Relaxed structures from a DFT study of Al on Si's site at the Frank partial of interstitial type in Si (Fd-3m)

They can include metastable forms and reference structures, such as a clean host or a free molecule. Learned potentials proposed many of the starting structures, and made any amorphous part.

The defect in the dipole's cell (AlSi623, charge +1), relaxed in r2SCAN:
624
Lattice="20.0514 -20.3168 -0.0005 20.2121 20.3168 -0.0013 0 0 15.3992" pbc="T T T"
Si 25.355 -12.396 0.018
Si 18.65 -9.755 0.018
Si 14.119 -9.157 0.005
Si 20.901 -9.008 0.036
Si 14.136 -6.766 0.042
Si 25.565 6.793 0.033
Si 18.798 9.017 0.035
Si 25.581 9.186 -0.002
Si 21.046 9.769 0.014
Si 14.336 12.387 0.019
Si 25.37 -10.053 0.053
Si 27.656 -9.531 0.094
Si 27.651 -7.149 0.106
Si 20.929 -6.656 0.072
Si 29.912 -6.569 0.111
Si 23.211 -5.971 0.089
Si 16.373 -5.896 0.064
Si 29.946 -4.17 0.146
Si 23.261 -3.594 0.122
Si 16.387 -3.516 0.112
Si 25.56 -2.9 0.142
Si 11.8 -2.811 0.119
Si 18.668 -2.738 0.119
Si 21.045 2.75 0.115
Si 27.932 2.859 0.103
Si 23.324 3.532 0.102
Si 16.453 3.6 0.131
Si 23.333 5.913 0.056
Si 16.496 5.975 0.093
Si 9.774 6.556 0.127
Si 18.774 6.666 0.071
Si 12.039 7.136 0.112
Si 12.036 9.517 0.094
Si 14.321 10.045 0.054
Si 25.618 -0.484 0.215
Si 18.723 -0.367 0.18
Si 21.004 0.378 0.173
Si 14.165 2.891 0.161
Si 9.754 4.16 0.174
Si 14.175 0.471 0.274
Si 11.912 -0.296 0.425
Si 27.937 0.339 0.361
Si 8.29 -1.337 1.474
Si 6.002 -1.135 1.603
Si 31.469 1.475 1.566
Si 33.742 -1.119 1.724
Si 5.943 1.126 1.659
Si 33.724 1.149 1.675
Si 3.832 1.956 1.746
Si 37.789 1.981 1.74
Si 22.073 18.349 1.74
Si 19.727 -19.147 1.758
Si 17.554 -15.993 1.845
Si 6.382 -4.763 1.842
Si 8.501 -3.631 1.84
Si 35.85 -1.956 1.778
Si 22.125 16.008 1.838
Si 19.923 19.158 1.762
Si 24.112 -16.062 1.873
Si 19.75 -15.203 1.861
Si 26.439 -13.254 1.942
Si 13.094 -13.172 1.876
Si 19.752 -12.871 1.9
Si 15.275 -12.212 1.894
Si 21.987 -12.144 1.92
Si 15.28 -9.858 1.928
Si 10.81 -9.564 1.893
Si 17.508 -9.009 1.946
Si 10.856 -7.187 1.888
Si 33.343 -4.773 1.922
Si 35.63 -4.256 1.88
Si 31.214 3.744 1.873
Si 6.357 4.738 1.899
Si 33.331 4.829 1.857
Si 28.842 7.225 1.883
Si 22.195 9.031 1.941
Si 28.888 9.604 1.888
Si 24.422 9.892 1.92
Si 17.704 12.149 1.919
Si 24.43 12.249 1.886
Si 19.937 12.881 1.897
Si 26.611 13.229 1.865
Si 19.932 15.212 1.858
Si 28.738 -10.447 2.023
Si 22.011 -9.809 1.958
Si 24.287 -9.184 1.98
Si 30.999 -7.5 2.026
Si 24.312 -6.82 2.012
Si 17.526 -6.649 1.985
Si 26.594 -6.207 2.034
Si 12.979 -6.027 1.97
Si 19.79 -5.877 2
Si 12.969 -3.592 2.033
Si 19.826 -3.514 2.037
Si 22.119 -2.786 2.049
Si 15.231 -2.736 2.044
Si 24.49 2.752 2.027
Si 19.889 3.528 2.035
Si 26.744 3.619 2.019
Si 19.918 5.891 1.998
Si 26.726 6.057 1.959
Si 13.106 6.202 2.04
Si 22.18 6.669 1.977
Si 15.387 6.82 2.015
Si 8.692 7.491 2.036
Si 15.41 9.182 1.981
Si 17.684 9.814 1.957
Si 10.953 10.437 2.021
Si 13.257 13.227 1.955
Si 26.643 -3.799 2.064
Si 28.924 -3.156 2.108
Si 22.172 -0.411 2.086
Si 17.579 0.42 2.111
Si 24.462 0.354 2.123
Si 17.6 2.796 2.057
Si 10.789 3.153 2.133
Si 13.069 3.796 2.077
Si 15.309 -0.341 2.169
Si 28.876 -0.715 2.402
Si 10.87 0.717 2.426
Si 8.815 -0.066 3.338
Si 30.9 0.093 3.343
Si 5.022 -1.924 3.55
Si 32.55 -1.587 3.645
Si 7.137 1.596 3.583
Si 34.695 1.952 3.605
Si 20.743 -18.342 3.689
Si 2.865 -1.158 3.657
Si 36.847 -1.143 3.696
Si 2.83 1.155 3.67
Si 36.835 1.171 3.681
Si 18.93 18.349 3.701
Si 20.825 -16 3.782
Si 23.043 -15.264 3.801
Si 16.474 -15.218 3.78
Si 23.076 -12.95 3.842
Si 16.435 -12.897 3.815
Si 18.647 -12.094 3.831
Si 11.956 -10.218 3.821
Si 9.707 -6.534 3.803
Si 5.177 -4.213 3.757
Si 9.725 -4.145 3.789
Si 32.254 -3.878 3.824
Si 7.439 3.88 3.821
Si 29.961 4.206 3.803
Si 34.522 4.242 3.771
Si 29.983 6.589 3.808
Si 32.125 7.737 3.802
Si 25.581 9.185 3.847
Si 27.739 10.258 3.814
Si 21.049 12.11 3.825
Si 27.783 12.622 3.794
Si 16.616 12.95 3.845
Si 23.26 12.921 3.807
Si 23.222 15.243 3.768
Si 16.647 15.263 3.807
Si 18.861 16.007 3.783
Si 25.355 -12.395 3.868
Si 25.372 -10.051 3.903
Si 18.652 -9.754 3.868
Si 27.657 -9.526 3.944
Si 14.119 -9.156 3.855
Si 20.901 -9.007 3.886
Si 14.137 -6.766 3.892
Si 20.927 -6.657 3.922
Si 23.206 -5.97 3.939
Si 16.373 -5.895 3.913
Si 23.324 3.53 3.947
Si 23.333 5.912 3.903
Si 16.496 5.975 3.942
Si 18.774 6.666 3.92
Si 25.564 6.792 3.881
Si 18.798 9.017 3.884
Si 12.037 9.518 3.943
Si 21.046 9.769 3.863
Si 14.323 10.039 3.908
Si 14.34 12.379 3.878
Si 27.657 -7.144 3.957
Si 29.92 -6.563 3.966
Si 29.943 -4.166 4.008
Si 23.255 -3.595 3.973
Si 16.388 -3.516 3.961
Si 25.543 -2.887 3.994
Si 11.799 -2.811 3.969
Si 18.669 -2.737 3.966
Si 18.73 -0.367 4.021
Si 21.015 0.378 4.009
Si 21.046 2.75 3.961
Si 27.907 2.84 3.954
Si 14.165 2.891 4.01
Si 16.453 3.6 3.98
Si 9.753 4.159 4.024
Si 9.774 6.555 3.977
Si 12.039 7.136 3.962
Si 25.545 -0.464 4.095
Si 14.175 0.471 4.121
Si 27.803 0.315 4.234
Si 11.912 -0.297 4.274
Si 8.286 -1.336 5.324
Si 31.404 1.368 5.322
Si 5.997 -1.135 5.456
Si 5.934 1.126 5.514
Si 33.687 1.155 5.489
Si 19.753 -19.147 5.623
Si 35.848 -1.951 5.62
Si 33.745 -1.107 5.569
Si 3.82 1.954 5.604
Si 37.826 1.986 5.614
Si 22.08 18.348 5.597
Si 19.933 19.158 5.624
Si 24.11 -16.064 5.724
Si 17.563 -15.99 5.7
Si 19.756 -15.2 5.714
Si 13.083 -13.196 5.722
Si 15.266 -12.224 5.743
Si 10.809 -9.563 5.744
Si 10.856 -7.186 5.739
Si 6.381 -4.761 5.691
Si 33.333 -4.74 5.749
Si 35.627 -4.251 5.727
Si 8.5 -3.631 5.69
Si 31.195 3.664 5.688
Si 6.356 4.737 5.749
Si 33.311 4.795 5.698
Si 28.833 7.234 5.738
Si 28.884 9.61 5.741
Si 24.429 12.25 5.735
Si 19.939 12.88 5.749
Si 26.61 13.23 5.714
Si 19.936 15.211 5.711
Si 22.128 16.006 5.691
Si 26.438 -13.255 5.792
Si 19.755 -12.87 5.752
Si 21.989 -12.144 5.77
Si 15.275 -9.868 5.777
Si 22.011 -9.809 5.808
Si 24.286 -9.184 5.829
Si 17.504 -9.015 5.796
Si 17.521 -6.654 5.835
Si 12.979 -6.027 5.82
Si 19.784 -5.881 5.85
Si 19.918 5.891 5.846
Si 26.72 6.056 5.81
Si 22.179 6.668 5.825
Si 22.195 9.031 5.79
Si 15.412 9.178 5.833
Si 17.685 9.812 5.808
Si 24.421 9.893 5.769
Si 17.706 12.148 5.772
Si 13.252 13.25 5.794
Si 28.739 -10.447 5.872
Si 31.001 -7.501 5.877
Si 24.309 -6.821 5.86
Si 26.59 -6.206 5.882
Si 26.628 -3.798 5.911
Si 12.969 -3.592 5.883
Si 19.818 -3.518 5.887
Si 22.107 -2.788 5.899
Si 15.232 -2.736 5.893
Si 22.135 -0.411 5.949
Si 17.6 2.795 5.905
Si 24.473 2.751 5.881
Si 19.888 3.527 5.883
Si 26.73 3.617 5.867
Si 13.07 3.795 5.926
Si 13.107 6.201 5.889
Si 15.389 6.817 5.866
Si 8.691 7.491 5.886
Si 10.954 10.437 5.871
Si 28.905 -3.154 5.961
Si 15.31 -0.342 6.016
Si 17.581 0.42 5.955
Si 24.4 0.354 5.987
Si 10.789 3.152 5.982
Si 28.823 -0.712 6.236
Si 10.874 0.716 6.274
Si 8.819 -0.066 7.185
Si 30.863 0.079 7.162
Si 5.021 -1.925 7.405
Si 7.143 1.596 7.429
Si 34.654 1.949 7.437
Si 32.528 -1.587 7.475
Si 2.863 -1.159 7.517
Si 36.834 -1.142 7.546
Si 2.825 1.154 7.536
Si 36.804 1.171 7.519
Si 20.735 -18.344 7.566
Si 20.825 -16.002 7.637
Si 16.466 -15.223 7.628
Si 5.178 -4.214 7.609
Si 9.726 -4.144 7.638
Si 29.963 4.18 7.629
Si 34.51 4.239 7.616
Si 29.986 6.571 7.646
Si 32.123 7.727 7.648
Si 27.781 12.626 7.644
Si 23.223 15.242 7.621
Si 18.857 16.008 7.632
Si 18.919 18.351 7.555
Si 23.043 -15.265 7.653
Si 23.074 -12.951 7.693
Si 16.431 -12.902 7.664
Si 25.354 -12.396 7.718
Si 18.643 -12.097 7.68
Si 11.956 -10.225 7.668
Si 18.649 -9.757 7.718
Si 14.117 -9.161 7.705
Si 20.898 -9.01 7.735
Si 14.135 -6.769 7.742
Si 9.706 -6.533 7.653
Si 32.249 -3.879 7.667
Si 7.44 3.88 7.67
Si 25.558 6.796 7.729
Si 18.799 9.016 7.735
Si 25.578 9.188 7.696
Si 21.047 9.767 7.714
Si 27.735 10.264 7.664
Si 21.05 12.109 7.677
Si 14.337 12.39 7.718
Si 23.261 12.92 7.659
Si 16.614 12.952 7.693
Si 16.643 15.266 7.653
Si 25.371 -10.053 7.752
Si 27.656 -9.527 7.792
Si 27.653 -7.146 7.803
Si 20.923 -6.66 7.771
Si 29.917 -6.566 7.814
Si 23.202 -5.974 7.787
Si 16.371 -5.898 7.763
Si 29.937 -4.169 7.849
Si 23.244 -3.598 7.821
Si 16.385 -3.518 7.812
Si 25.529 -2.89 7.841
Si 11.801 -2.811 7.818
Si 18.665 -2.739 7.817
Si 21.037 2.75 7.812
Si 27.896 2.834 7.799
Si 23.313 3.534 7.797
Si 16.455 3.597 7.83
Si 23.327 5.914 7.754
Si 16.497 5.972 7.792
Si 9.775 6.555 7.825
Si 18.775 6.664 7.771
Si 12.04 7.135 7.811
Si 12.038 9.516 7.792
Si 14.322 10.046 7.753
Si 25.516 -0.467 7.939
Si 18.713 -0.368 7.876
Si 20.987 0.377 7.866
Si 14.167 2.891 7.859
Si 9.754 4.159 7.873
Si 14.18 0.471 7.971
Si 11.915 -0.297 8.123
Si 27.77 0.311 8.072
Si 31.382 1.371 9.128
Si 8.293 -1.337 9.173
Si 6.006 -1.135 9.304
Si 33.663 1.154 9.335
Si 33.716 -1.107 9.411
Si 5.947 1.126 9.363
Si 19.703 -19.149 9.486
Si 6.383 -4.763 9.543
Si 8.502 -3.631 9.54
Si 35.825 -1.949 9.47
Si 3.837 1.956 9.452
Si 37.755 1.977 9.481
Si 31.185 3.663 9.53
Si 33.304 4.788 9.547
Si 22.124 16.007 9.541
Si 22.065 18.349 9.452
Si 19.912 19.156 9.483
Si 24.113 -16.062 9.575
Si 17.55 -15.997 9.55
Si 19.747 -15.206 9.564
Si 26.439 -13.254 9.642
Si 13.08 -13.202 9.571
Si 19.748 -12.874 9.602
Si 15.263 -12.228 9.592
Si 21.983 -12.148 9.62
Si 15.273 -9.871 9.627
Si 10.808 -9.566 9.591
Si 17.502 -9.017 9.646
Si 10.856 -7.188 9.587
Si 33.33 -4.744 9.591
Si 35.623 -4.252 9.575
Si 6.358 4.737 9.599
Si 28.834 7.229 9.575
Si 22.195 9.03 9.642
Si 28.884 9.606 9.584
Si 24.421 9.891 9.62
Si 17.704 12.149 9.621
Si 24.43 12.249 9.587
Si 19.937 12.88 9.599
Si 13.251 13.247 9.641
Si 26.611 13.229 9.566
Si 19.932 15.212 9.561
Si 28.739 -10.448 9.72
Si 22.007 -9.812 9.657
Si 24.283 -9.188 9.678
Si 31.001 -7.506 9.721
Si 24.305 -6.825 9.708
Si 17.52 -6.656 9.685
Si 26.586 -6.212 9.729
Si 12.979 -6.028 9.67
Si 19.782 -5.883 9.7
Si 12.969 -3.593 9.733
Si 19.815 -3.52 9.738
Si 22.103 -2.79 9.75
Si 15.231 -2.736 9.744
Si 24.465 2.752 9.728
Si 19.887 3.527 9.737
Si 26.719 3.623 9.706
Si 19.918 5.89 9.699
Si 26.716 6.06 9.656
Si 13.107 6.201 9.739
Si 22.179 6.668 9.679
Si 15.389 6.817 9.713
Si 8.692 7.49 9.735
Si 15.411 9.179 9.678
Si 17.684 9.813 9.658
Si 10.954 10.432 9.719
Si 26.62 -3.806 9.754
Si 28.895 -3.164 9.8
Si 22.119 -0.414 9.798
Si 17.578 0.42 9.814
Si 24.378 0.354 9.829
Si 17.599 2.795 9.759
Si 10.79 3.152 9.832
Si 13.07 3.795 9.776
Si 15.309 -0.342 9.87
Si 28.803 -0.72 10.048
Si 10.876 0.716 10.124
Si 8.823 -0.068 11.036
Si 30.838 0.076 10.957
Si 5.027 -1.925 11.251
Si 32.501 -1.595 11.329
Si 7.149 1.596 11.281
Si 34.539 1.919 11.343
Si 20.743 -18.343 11.397
Si 2.871 -1.159 11.359
Si 36.791 -1.149 11.41
Si 2.831 1.153 11.373
Si 36.723 1.165 11.399
Si 18.889 18.352 11.412
Si 20.824 -16.002 11.484
Si 23.042 -15.264 11.502
Si 16.453 -15.236 11.479
Si 23.074 -12.951 11.542
Si 16.421 -12.911 11.515
Si 18.636 -12.103 11.53
Si 11.955 -10.223 11.517
Si 9.707 -6.535 11.502
Si 5.178 -4.214 11.459
Si 9.726 -4.146 11.488
Si 32.246 -3.89 11.512
Si 7.441 3.881 11.52
Si 29.954 4.193 11.468
Si 34.492 4.221 11.47
Si 29.982 6.58 11.489
Si 32.121 7.73 11.495
Si 25.58 9.185 11.548
Si 27.739 10.256 11.513
Si 21.049 12.109 11.526
Si 27.783 12.62 11.494
Si 23.261 12.92 11.508
Si 16.611 12.953 11.544
Si 23.222 15.242 11.47
Si 16.639 15.269 11.504
Si 18.852 16.008 11.482
Si 25.354 -12.397 11.567
Si 25.37 -10.054 11.6
Si 18.645 -9.762 11.568
Si 27.655 -9.532 11.641
Si 14.117 -9.16 11.554
Si 20.895 -9.014 11.585
Si 27.652 -7.151 11.65
Si 14.136 -6.768 11.591
Si 20.921 -6.663 11.621
Si 23.201 -5.978 11.637
Si 16.371 -5.897 11.614
Si 27.884 2.851 11.638
Si 23.331 5.913 11.607
Si 16.496 5.974 11.642
Si 18.774 6.665 11.621
Si 25.563 6.792 11.582
Si 18.798 9.016 11.585
Si 12.037 9.515 11.642
Si 21.045 9.768 11.564
Si 14.322 10.041 11.6
Si 14.336 12.382 11.563
Si 29.918 -6.579 11.658
Si 29.934 -4.186 11.683
Si 23.244 -3.603 11.672
Si 16.386 -3.517 11.663
Si 25.532 -2.9 11.688
Si 11.8 -2.811 11.668
Si 18.666 -2.739 11.669
Si 18.72 -0.367 11.733
Si 21 0.377 11.727
Si 21.043 2.749 11.666
Si 14.166 2.891 11.71
Si 23.321 3.531 11.653
Si 16.453 3.599 11.681
Si 9.755 4.159 11.723
Si 9.775 6.555 11.675
Si 12.04 7.134 11.661
Si 25.491 -0.481 11.769
Si 14.177 0.471 11.823
Si 27.729 0.331 11.866
Si 11.914 -0.297 11.974
Si 31.168 1.349 12.95
Si 8.293 -1.338 13.023
Si 6.005 -1.135 13.153
Si 5.945 1.126 13.21
Si 19.725 -19.15 13.313
Si 35.766 -1.941 13.335
Si 33.62 -1.137 13.313
Si 33.488 1.123 13.255
Si 3.834 1.956 13.296
Si 37.786 1.978 13.3
Si 22.075 18.347 13.292
Si 19.926 19.155 13.317
Si 24.112 -16.062 13.423
Si 17.552 -15.997 13.397
Si 19.749 -15.203 13.412
Si 13.072 -13.199 13.422
Si 15.258 -12.228 13.442
Si 10.81 -9.566 13.441
Si 10.856 -7.188 13.437
Si 6.383 -4.764 13.392
Si 33.332 -4.766 13.434
Si 35.617 -4.249 13.425
Si 8.502 -3.632 13.39
Si 31.168 3.658 13.367
Si 6.358 4.737 13.448
Si 33.295 4.789 13.394
Si 28.842 7.225 13.431
Si 28.887 9.603 13.437
Si 24.43 12.249 13.436
Si 19.936 12.881 13.448
Si 26.612 13.228 13.415
Si 19.931 15.212 13.409
Si 22.125 16.006 13.389
Si 26.438 -13.255 13.491
Si 19.75 -12.871 13.45
Si 21.986 -12.145 13.469
Si 15.272 -9.87 13.476
Si 22.01 -9.808 13.507
Si 24.289 -9.184 13.528
Si 17.502 -9.016 13.496
Si 17.521 -6.654 13.535
Si 12.979 -6.028 13.519
Si 19.918 5.891 13.548
Si 26.725 6.058 13.51
Si 22.179 6.669 13.528
Si 22.195 9.031 13.491
Si 15.41 9.181 13.53
Si 17.684 9.813 13.507
Si 24.422 9.891 13.47
Si 17.704 12.148 13.469
Si 13.25 13.231 13.486
Si 28.737 -10.449 13.571
Si 30.997 -7.507 13.574
Si 24.311 -6.819 13.558
Si 26.598 -6.211 13.579
Si 19.786 -5.881 13.55
Si 26.637 -3.799 13.603
Si 12.969 -3.592 13.583
Si 19.821 -3.517 13.589
Si 28.933 -3.162 13.631
Si 22.113 -2.789 13.602
Si 15.231 -2.736 13.594
Si 17.599 2.796 13.608
Si 24.484 2.751 13.584
Si 19.888 3.528 13.587
Si 26.74 3.62 13.57
Si 13.07 3.796 13.626
Si 13.107 6.202 13.59
Si 15.388 6.819 13.564
Si 8.691 7.489 13.585
Si 10.952 10.431 13.57
Si 22.15 -0.413 13.659
Si 15.308 -0.341 13.721
Si 17.578 0.42 13.664
Si 24.43 0.352 13.697
Si 10.79 3.153 13.682
Si 28.81 -0.705 13.755
Si 10.874 0.717 13.974
Si 8.82 -0.067 14.886
Si 5.025 -1.925 15.099
Al 30.811 0.088 15.054
Si 7.146 1.596 15.129
Si 34.604 1.945 15.125
Si 20.744 -18.343 15.239
Si 2.869 -1.159 15.205
Si 36.815 -1.147 15.236
Si 2.832 1.154 15.219
Si 36.767 1.168 15.205
Si 18.907 18.352 15.242
Si 20.825 -16.001 15.331
Si 16.458 -15.226 15.325
Si 5.178 -4.214 15.307
Si 9.726 -4.146 15.338
Si 32.485 -1.69 15.271
Si 29.993 4.188 15.343
Si 34.496 4.238 15.311
Si 29.993 6.576 15.347
Si 27.783 12.621 15.344
Si 23.222 15.242 15.319
Si 18.853 16.009 15.329
Si 23.043 -15.264 15.35
Si 23.074 -12.95 15.391
Si 16.427 -12.903 15.362
Si 18.642 -12.097 15.378
Si 11.956 -10.219 15.368
Si 9.707 -6.535 15.352
Si 32.274 -3.967 15.385
Si 7.441 3.881 15.37
Si 32.126 7.735 15.351
Si 27.74 10.257 15.363
Si 21.049 12.109 15.375
Si 23.261 12.921 15.357
Si 16.612 12.952 15.391
Si 16.639 15.266 15.351
